Relaxed surfaces of NbMo4Ni4P4 (I4/m)

Miller indices refer to the conventional cell with roughly a = 9.8 Å, c = 3.4 Å. A slab's termination, or an adsorbate's site, needn't be the most stable one. Unless it was free, the lattice is the bulk crystal's, which may come from another functional.

A (321) slab with C added as an adsorbate (CMo40Nb10Ni40P40), relaxed in r2SCAN with the first 71 atoms held:
131
Lattice="11.011 0 0 2.6644 14.0081 0 0 0 25.4178" pbc="T T F"
Nb 0.258 0.017 6.363
P 6.677 12.703 6.735
P 3.507 2.345 6.796
P 5.314 5.679 6.759
P 4.83 9.362 6.84
Ni 5.317 3.474 7.137
Ni 7.387 5.027 7.1
Ni 6.637 10.508 7.131
Ni 8.748 12.044 7.112
P 9.696 1.815 7.212
Mo 11.095 13.748 7.223
Ni 7.576 2.309 7.302
Ni 9.665 3.992 7.263
Mo 9.65 6.782 7.295
P 11.127 8.706 7.253
Ni 8.951 9.347 7.31
Ni 10.943 10.902 7.261
P 12.831 11.935 7.311
Mo 1.132 2.399 7.423
P 11.577 5.02 7.377
Mo 4.325 11.963 7.4
Mo 3.024 4.834 7.465
Mo 2.463 9.495 7.462
Mo 5.386 0.685 7.668
Mo 6.736 7.681 7.672
Nb 4.025 7.35 8.25
Nb 2.728 0.362 8.268
Mo 12.207 7.012 8.844
Mo 10.839 0.01 8.903
P 7.996 5.931 8.911
P 7.504 9.723 8.931
P 9.357 12.973 8.904
P 6.158 2.698 8.951
Ni 10.18 2.611 9.335
Mo 3.697 2.797 9.324
Ni 7.98 3.785 9.321
Mo 5.577 5.202 9.347
Ni 10.059 5.285 9.315
Ni 9.32 10.807 9.324
Mo 6.926 12.228 9.346
Ni 11.405 12.288 9.284
Ni 1.262 4.189 9.399
Ni 11.514 9.59 9.366
Mo 5.053 9.777 9.362
Ni 2.616 11.208 9.356
Mo 8.141 0.912 9.61
Mo 9.425 7.933 9.57
P 3.089 5.381 9.71
P 4.446 12.353 9.7
P 1.212 1.93 9.777
P 2.566 8.947 9.781
Nb 5.375 0.658 10.387
Nb 6.692 7.668 10.365
P 10.699 6.381 11.041
Mo 2.625 0.318 11.119
P 8.86 2.987 11.125
Mo 3.974 7.329 11.115
P 10.174 9.999 11.134
P 12.017 13.349 11.067
Ni 10.659 4.151 11.448
Ni 1.71 5.711 11.373
Mo 7.704 10.087 11.449
Ni 11.99 11.137 11.421
Ni 3.043 12.694 11.36
Ni 1.933 2.947 11.545
Mo 6.391 3.064 11.458
Ni 3.995 4.508 11.469
Mo 8.264 5.595 11.46
Ni 5.329 11.53 11.497
Mo 9.614 12.58 11.469
Ni 3.264 9.973 11.558
Mo 10.667 1.329 11.804
P 5.788 5.679 11.792
Mo 12.021 8.338 11.784
P 7.144 12.668 11.785
P 3.953 2.277 11.878
P 5.3 9.316 11.857
Nb 7.945 0.993 12.539
Nb 9.278 8.005 12.532
P 2.416 6.735 13.144
P 3.752 13.732 13.125
P 11.559 3.286 13.204
P 12.879 10.28 13.218
Mo 5.221 0.728 13.345
Mo 6.523 7.746 13.309
Ni 2.377 4.468 13.515
Ni 3.72 11.463 13.533
Ni 4.59 3.38 13.605
Mo 9.067 3.459 13.562
Ni 6.661 4.875 13.591
Mo 10.949 5.868 13.573
Ni 4.469 6.062 13.586
Ni 5.915 10.364 13.64
Mo 10.417 10.455 13.583
Ni 7.998 11.856 13.598
Mo 12.261 12.902 13.565
Ni 5.808 13.078 13.555
P 6.652 2.734 13.998
P 8.478 5.961 13.957
Mo 3.791 8.654 14.033
P 7.968 9.704 14.033
P 9.811 12.943 13.989
Mo 2.452 1.649 14.078
Nb 10.621 1.321 14.656
Nb 11.909 8.313 14.698
Mo 7.887 0.984 15.232
Mo 9.219 7.951 15.24
Mo 3.848 13.183 15.438
P 3.071 3.645 15.536
Mo 11.621 3.812 15.45
Mo 2.501 6.227 15.483
Mo 13.038 10.977 15.474
Mo 5.01 1.881 15.622
Ni 7.039 6.33 15.611
P 4.473 10.686 15.636
Ni 6.352 11.745 15.643
Ni 8.36 13.314 15.608
Ni 4.981 4.677 15.658
P 4.915 6.861 15.749
Mo 6.217 8.886 15.688
P 6.203 13.953 15.666
Ni 7.245 3.636 15.82
Ni 9.309 5.177 15.766
Ni 8.582 10.631 15.831
Ni 10.676 12.154 15.803
P 9.321 2.98 16.149
P 11.125 6.289 16.087
P 12.465 13.372 16.105
P 10.625 9.949 16.302
Nb 3.199 8.641 16.613
C 12.318 9.443 16.651

A (321) slab with O added as an adsorbate (Mo40Nb10Ni40OP40), relaxed in r2SCAN with the first 71 atoms held:
131
Lattice="11.011 0 0 2.6644 14.0081 0 0 0 25.4178" pbc="T T F"
Nb 0.258 0.017 6.363
P 6.677 12.703 6.735
P 3.507 2.345 6.796
P 5.314 5.679 6.759
P 4.83 9.362 6.84
Ni 5.317 3.474 7.137
Ni 7.387 5.027 7.1
Ni 6.637 10.508 7.131
Ni 8.748 12.044 7.112
P 9.696 1.815 7.212
Mo 11.095 13.748 7.223
Ni 7.576 2.309 7.302
Ni 9.665 3.992 7.263
Mo 9.65 6.782 7.295
P 11.127 8.706 7.253
Ni 8.951 9.347 7.31
Ni 10.943 10.902 7.261
P 12.831 11.935 7.311
Mo 1.132 2.399 7.423
P 11.577 5.02 7.377
Mo 4.325 11.963 7.4
Mo 3.024 4.834 7.465
Mo 2.463 9.495 7.462
Mo 5.386 0.685 7.668
Mo 6.736 7.681 7.672
Nb 4.025 7.35 8.25
Nb 2.728 0.362 8.268
Mo 12.207 7.012 8.844
Mo 10.839 0.01 8.903
P 7.996 5.931 8.911
P 7.504 9.723 8.931
P 9.357 12.973 8.904
P 6.158 2.698 8.951
Ni 10.18 2.611 9.335
Mo 3.697 2.797 9.324
Ni 7.98 3.785 9.321
Mo 5.577 5.202 9.347
Ni 10.059 5.285 9.315
Ni 9.32 10.807 9.324
Mo 6.926 12.228 9.346
Ni 11.405 12.288 9.284
Ni 1.262 4.189 9.399
Ni 11.514 9.59 9.366
Mo 5.053 9.777 9.362
Ni 2.616 11.208 9.356
Mo 8.141 0.912 9.61
Mo 9.425 7.933 9.57
P 3.089 5.381 9.71
P 4.446 12.353 9.7
P 1.212 1.93 9.777
P 2.566 8.947 9.781
Nb 5.375 0.658 10.387
Nb 6.692 7.668 10.365
P 10.699 6.381 11.041
Mo 2.625 0.318 11.119
P 8.86 2.987 11.125
Mo 3.974 7.329 11.115
P 10.174 9.999 11.134
P 12.017 13.349 11.067
Ni 10.659 4.151 11.448
Ni 1.71 5.711 11.373
Mo 7.704 10.087 11.449
Ni 11.99 11.137 11.421
Ni 3.043 12.694 11.36
Ni 1.933 2.947 11.545
Mo 6.391 3.064 11.458
Ni 3.995 4.508 11.469
Mo 8.264 5.595 11.46
Ni 5.329 11.53 11.497
Mo 9.614 12.58 11.469
Ni 3.264 9.973 11.558
Mo 10.68 1.33 11.803
P 5.797 5.666 11.785
Mo 12.037 8.337 11.806
P 7.147 12.664 11.784
P 3.955 2.275 11.877
P 5.299 9.315 11.854
Nb 9.289 8.004 12.532
Nb 7.965 0.987 12.551
P 3.75 13.725 13.134
P 11.57 3.284 13.212
P 2.415 6.721 13.161
P 12.88 10.313 13.228
Mo 5.23 0.724 13.346
Mo 6.509 7.737 13.296
Ni 4.436 6.013 13.543
Ni 5.812 13.079 13.549
Ni 4.601 3.373 13.601
Mo 9.074 3.447 13.567
Ni 2.388 4.482 13.57
Ni 6.672 4.875 13.596
Mo 10.991 5.859 13.603
Ni 5.924 10.379 13.623
Mo 10.406 10.44 13.573
Ni 3.697 11.465 13.555
Ni 8.006 11.853 13.594
Mo 12.278 12.883 13.559
P 8.502 5.958 13.949
P 6.661 2.722 14
Mo 3.789 8.639 13.956
P 7.956 9.682 14.018
P 9.821 12.938 13.984
Mo 2.465 1.656 14.073
Nb 10.637 1.307 14.663
Nb 11.954 8.29 14.676
Mo 7.924 0.97 15.24
Mo 9.29 7.967 15.235
Mo 11.625 3.801 15.468
P 5.052 6.876 15.496
Mo 13.018 10.705 15.534
Mo 3.852 13.173 15.451
Mo 5.004 1.882 15.621
P 3.077 3.638 15.585
Ni 4.989 4.69 15.642
Mo 2.488 6.234 15.638
Ni 7.133 6.347 15.618
P 4.478 10.723 15.59
Ni 6.378 11.764 15.645
Ni 8.373 13.319 15.605
Mo 6.222 8.967 15.727
P 6.197 13.961 15.669
Ni 7.255 3.617 15.818
Ni 9.306 5.151 15.772
Ni 8.587 10.627 15.8
Ni 10.693 12.163 15.782
P 11.088 6.283 16.084
P 12.502 13.3 16.079
P 9.333 2.958 16.154
P 10.658 9.967 16.174
Nb 3.448 8.537 16.642
O 2.74 7.028 17.498

A (321) slab with O added as an adsorbate (Mo40Nb10Ni40OP40), relaxed in r2SCAN with the first 71 atoms held:
131
Lattice="11.011 0 0 2.6644 14.0081 0 0 0 25.4178" pbc="T T F"
Nb 0.258 0.017 6.363
P 6.677 12.703 6.735
P 3.507 2.345 6.796
P 5.314 5.679 6.759
P 4.83 9.362 6.84
Ni 5.317 3.474 7.137
Ni 7.387 5.027 7.1
Ni 6.637 10.508 7.131
Ni 8.748 12.044 7.112
P 9.696 1.815 7.212
Mo 11.095 13.748 7.223
Ni 7.576 2.309 7.302
Ni 9.665 3.992 7.263
Mo 9.65 6.782 7.295
P 11.127 8.706 7.253
Ni 8.951 9.347 7.31
Ni 10.943 10.902 7.261
P 12.831 11.935 7.311
Mo 1.132 2.399 7.423
P 11.577 5.02 7.377
Mo 4.325 11.963 7.4
Mo 3.024 4.834 7.465
Mo 2.463 9.495 7.462
Mo 5.386 0.685 7.668
Mo 6.736 7.681 7.672
Nb 4.025 7.35 8.25
Nb 2.728 0.362 8.268
Mo 12.207 7.012 8.844
Mo 10.839 0.01 8.903
P 7.996 5.931 8.911
P 7.504 9.723 8.931
P 9.357 12.973 8.904
P 6.158 2.698 8.951
Ni 10.18 2.611 9.335
Mo 3.697 2.797 9.324
Ni 7.98 3.785 9.321
Mo 5.577 5.202 9.347
Ni 10.059 5.285 9.315
Ni 9.32 10.807 9.324
Mo 6.926 12.228 9.346
Ni 11.405 12.288 9.284
Ni 1.262 4.189 9.399
Ni 11.514 9.59 9.366
Mo 5.053 9.777 9.362
Ni 2.616 11.208 9.356
Mo 8.141 0.912 9.61
Mo 9.425 7.933 9.57
P 3.089 5.381 9.71
P 4.446 12.353 9.7
P 1.212 1.93 9.777
P 2.566 8.947 9.781
Nb 5.375 0.658 10.387
Nb 6.692 7.668 10.365
P 10.699 6.381 11.041
Mo 2.625 0.318 11.119
P 8.86 2.987 11.125
Mo 3.974 7.329 11.115
P 10.174 9.999 11.134
P 12.017 13.349 11.067
Ni 10.659 4.151 11.448
Ni 1.71 5.711 11.373
Mo 7.704 10.087 11.449
Ni 11.99 11.137 11.421
Ni 3.043 12.694 11.36
Ni 1.933 2.947 11.545
Mo 6.391 3.064 11.458
Ni 3.995 4.508 11.469
Mo 8.264 5.595 11.46
Ni 5.329 11.53 11.497
Mo 9.614 12.58 11.469
Ni 3.264 9.973 11.558
Mo 10.688 1.331 11.802
P 5.795 5.668 11.789
Mo 12.028 8.342 11.797
P 5.302 9.316 11.847
P 7.148 12.659 11.789
P 3.953 2.281 11.88
Nb 7.96 0.994 12.541
Nb 9.281 8.001 12.53
P 2.439 6.723 13.138
P 3.72 13.713 13.137
P 11.562 3.285 13.208
P 12.871 10.304 13.215
Mo 5.213 0.713 13.309
Mo 6.515 7.744 13.305
Ni 2.387 4.467 13.515
Ni 5.778 13.065 13.526
Ni 4.606 3.356 13.614
Mo 9.075 3.423 13.585
Ni 6.68 4.867 13.585
Mo 10.971 5.866 13.593
Ni 4.482 6.044 13.581
Ni 5.913 10.371 13.631
Mo 10.391 10.438 13.564
Ni 3.682 11.454 13.562
Ni 7.99 11.89 13.645
Mo 12.251 12.921 13.572
P 6.654 2.708 13.999
P 8.502 5.957 13.96
Mo 3.817 8.642 14.014
P 7.962 9.698 14.01
P 9.807 12.956 13.976
Mo 2.417 1.649 14.058
Nb 11.932 8.29 14.645
Nb 10.633 1.313 14.68
Mo 9.266 7.971 15.244
Mo 7.878 0.957 15.324
P 3.11 3.609 15.517
Mo 11.646 3.82 15.457
Mo 2.531 6.247 15.494
Mo 12.991 10.695 15.514
Mo 3.831 13.164 15.455
Ni 7.086 6.347 15.609
P 4.486 10.723 15.607
Ni 6.369 11.76 15.641
P 6.172 13.942 15.571
Mo 5.073 1.857 15.698
Ni 5.006 4.659 15.662
P 4.967 6.831 15.707
Mo 6.225 8.911 15.693
Ni 8.401 13.317 15.717
Ni 7.323 3.708 15.756
Ni 9.362 5.194 15.774
Ni 8.565 10.591 15.821
Ni 10.696 12.128 15.751
P 11.167 6.313 16.123
P 12.484 13.298 16.089
P 9.372 2.997 16.179
P 10.642 9.947 16.174
Nb 3.392 8.633 16.553
O 6.387 0.849 16.72

A (321) slab with O added as an adsorbate (Mo40Nb10Ni40OP40), relaxed in r2SCAN with the first 71 atoms held:
131
Lattice="11.011 0 0 2.6644 14.0081 0 0 0 25.4178" pbc="T T F"
Nb 0.258 0.017 6.363
P 6.677 12.703 6.735
P 3.507 2.345 6.796
P 5.314 5.679 6.759
P 4.83 9.362 6.84
Ni 5.317 3.474 7.137
Ni 7.387 5.027 7.1
Ni 6.637 10.508 7.131
Ni 8.748 12.044 7.112
P 9.696 1.815 7.212
Mo 11.095 13.748 7.223
Ni 7.576 2.309 7.302
Ni 9.665 3.992 7.263
Mo 9.65 6.782 7.295
P 11.127 8.706 7.253
Ni 8.951 9.347 7.31
Ni 10.943 10.902 7.261
P 12.831 11.935 7.311
Mo 1.132 2.399 7.423
P 11.577 5.02 7.377
Mo 4.325 11.963 7.4
Mo 3.024 4.834 7.465
Mo 2.463 9.495 7.462
Mo 5.386 0.685 7.668
Mo 6.736 7.681 7.672
Nb 4.025 7.35 8.25
Nb 2.728 0.362 8.268
Mo 12.207 7.012 8.844
Mo 10.839 0.01 8.903
P 7.996 5.931 8.911
P 7.504 9.723 8.931
P 9.357 12.973 8.904
P 6.158 2.698 8.951
Ni 10.18 2.611 9.335
Mo 3.697 2.797 9.324
Ni 7.98 3.785 9.321
Mo 5.577 5.202 9.347
Ni 10.059 5.285 9.315
Ni 9.32 10.807 9.324
Mo 6.926 12.228 9.346
Ni 11.405 12.288 9.284
Ni 1.262 4.189 9.399
Ni 11.514 9.59 9.366
Mo 5.053 9.777 9.362
Ni 2.616 11.208 9.356
Mo 8.141 0.912 9.61
Mo 9.425 7.933 9.57
P 3.089 5.381 9.71
P 4.446 12.353 9.7
P 1.212 1.93 9.777
P 2.566 8.947 9.781
Nb 5.375 0.658 10.387
Nb 6.692 7.668 10.365
P 10.699 6.381 11.041
Mo 2.625 0.318 11.119
P 8.86 2.987 11.125
Mo 3.974 7.329 11.115
P 10.174 9.999 11.134
P 12.017 13.349 11.067
Ni 10.659 4.151 11.448
Ni 1.71 5.711 11.373
Mo 7.704 10.087 11.449
Ni 11.99 11.137 11.421
Ni 3.043 12.694 11.36
Ni 1.933 2.947 11.545
Mo 6.391 3.064 11.458
Ni 3.995 4.508 11.469
Mo 8.264 5.595 11.46
Ni 5.329 11.53 11.497
Mo 9.614 12.58 11.469
Ni 3.264 9.973 11.558
Mo 10.679 1.33 11.801
P 5.801 5.663 11.787
Mo 12.038 8.337 11.801
P 7.146 12.667 11.784
P 3.955 2.277 11.877
P 5.3 9.319 11.855
Nb 9.293 8.006 12.535
Nb 7.964 0.992 12.554
P 2.425 6.713 13.148
P 3.744 13.722 13.135
P 11.562 3.271 13.205
P 12.878 10.31 13.222
Mo 5.227 0.728 13.349
Mo 6.518 7.736 13.296
Ni 2.377 4.456 13.515
Ni 5.806 13.074 13.549
Ni 4.596 3.375 13.606
Mo 9.08 3.461 13.572
Ni 6.68 4.872 13.592
Mo 10.967 5.859 13.606
Ni 4.467 6.027 13.555
Ni 5.926 10.375 13.629
Mo 10.399 10.44 13.574
Ni 3.694 11.46 13.558
Ni 8.002 11.853 13.591
Mo 12.275 12.894 13.558
Mo 3.811 8.636 13.887
P 6.659 2.727 14.007
P 8.495 5.97 13.965
P 7.956 9.682 14.023
P 9.815 12.943 13.984
Mo 2.454 1.641 14.077
Nb 10.631 1.31 14.671
Nb 11.967 8.3 14.689
Mo 7.916 0.978 15.243
Mo 9.294 7.978 15.246
P 3.086 3.649 15.528
Mo 11.63 3.827 15.452
Mo 2.51 6.232 15.498
Mo 12.993 10.724 15.514
Mo 3.844 13.17 15.453
Mo 5.007 1.874 15.626
Ni 4.995 4.692 15.647
Ni 7.055 6.357 15.603
P 4.918 6.889 15.648
P 4.454 10.688 15.596
Ni 6.354 11.75 15.639
Ni 8.359 13.313 15.603
Mo 6.194 8.927 15.716
P 6.19 13.952 15.667
Ni 7.266 3.643 15.813
Ni 9.333 5.193 15.777
Ni 8.579 10.642 15.793
Ni 10.683 12.169 15.783
P 11.15 6.31 16.129
P 12.492 13.307 16.079
P 9.338 2.983 16.158
P 10.644 9.971 16.178
Nb 3.408 8.635 16.861
O 3.142 8.624 18.556
